Relaxed point defects in Ag2HgSiTe2Se2 (C2)

Each is one defect in a periodic cell, named by the atoms that it adds and removes. Nearby atoms may have rearranged, and its site needn't be the most stable one. Unless it was free, the lattice is the bulk crystal's, which may come from another functional.

One interstitial Al atom (Ag12AlHg6Se12Si6Te12, charge +2, atomic moments summing to 0.6 μB), loosely relaxed in r2SCAN+rVV10:
49
Lattice="-4.0978 9.0846 -5.4803 4.0978 9.0846 5.4803 5.1808 0 -10.8775" pbc="T T T"
Se 1.677 10.455 -14.164
Ag 2.687 6.069 -12.589
Ag 2.83 11.971 -12.395
Te 0.719 7.865 -11.748
Al 5.174 6.275 -10.881
Hg 5.177 15.742 -10.879
Te 3.114 4.851 -10.044
Te 2.765 10.981 -9.813
Ag 0.927 8.866 -9.214
Se -1.028 10.641 -8.985
Se 5.445 7.698 -8.926
Se 5.602 13.691 -8.921
Si 3.869 0.295 -8.057
Si 3.834 12.51 -8.075
Si 3.712 6.398 -8.032
Se 1.981 13.573 -7.29
Se 1.97 7.568 -7.249
Ag 0.087 5.704 -7.037
Ag 0.082 11.753 -6.961
Ag 6.89 8.706 -6.891
Te -1.822 7.808 -6.543
Te 4.917 10.848 -6.47
Te 4.846 4.817 -6.417
Hg 2.584 3.561 -5.44
Hg 2.588 9.751 -5.44
Hg 2.584 15.56 -5.44
Te 0.323 4.818 -4.461
Te 0.258 10.849 -4.412
Te 6.994 7.81 -4.341
Ag -1.714 8.713 -3.997
Ag 5.09 11.752 -3.921
Ag 5.086 5.707 -3.845
Se 3.201 7.569 -3.634
Se 3.19 13.572 -3.592
Si 1.302 0.296 -2.824
Si 1.458 6.4 -2.849
Si 1.338 12.51 -2.804
Se -0.276 7.7 -1.957
Se -0.431 13.688 -1.956
Se 6.199 10.641 -1.895
Ag 4.244 8.863 -1.667
Te 2.411 10.984 -1.067
Te 2.056 4.855 -0.835
Hg -0.002 2.815 -0.001
Hg -0.001 10.386 0
Te 4.449 7.866 0.868
Ag 2.336 11.973 1.517
Ag 2.483 6.068 1.717
Se 3.494 10.456 3.284
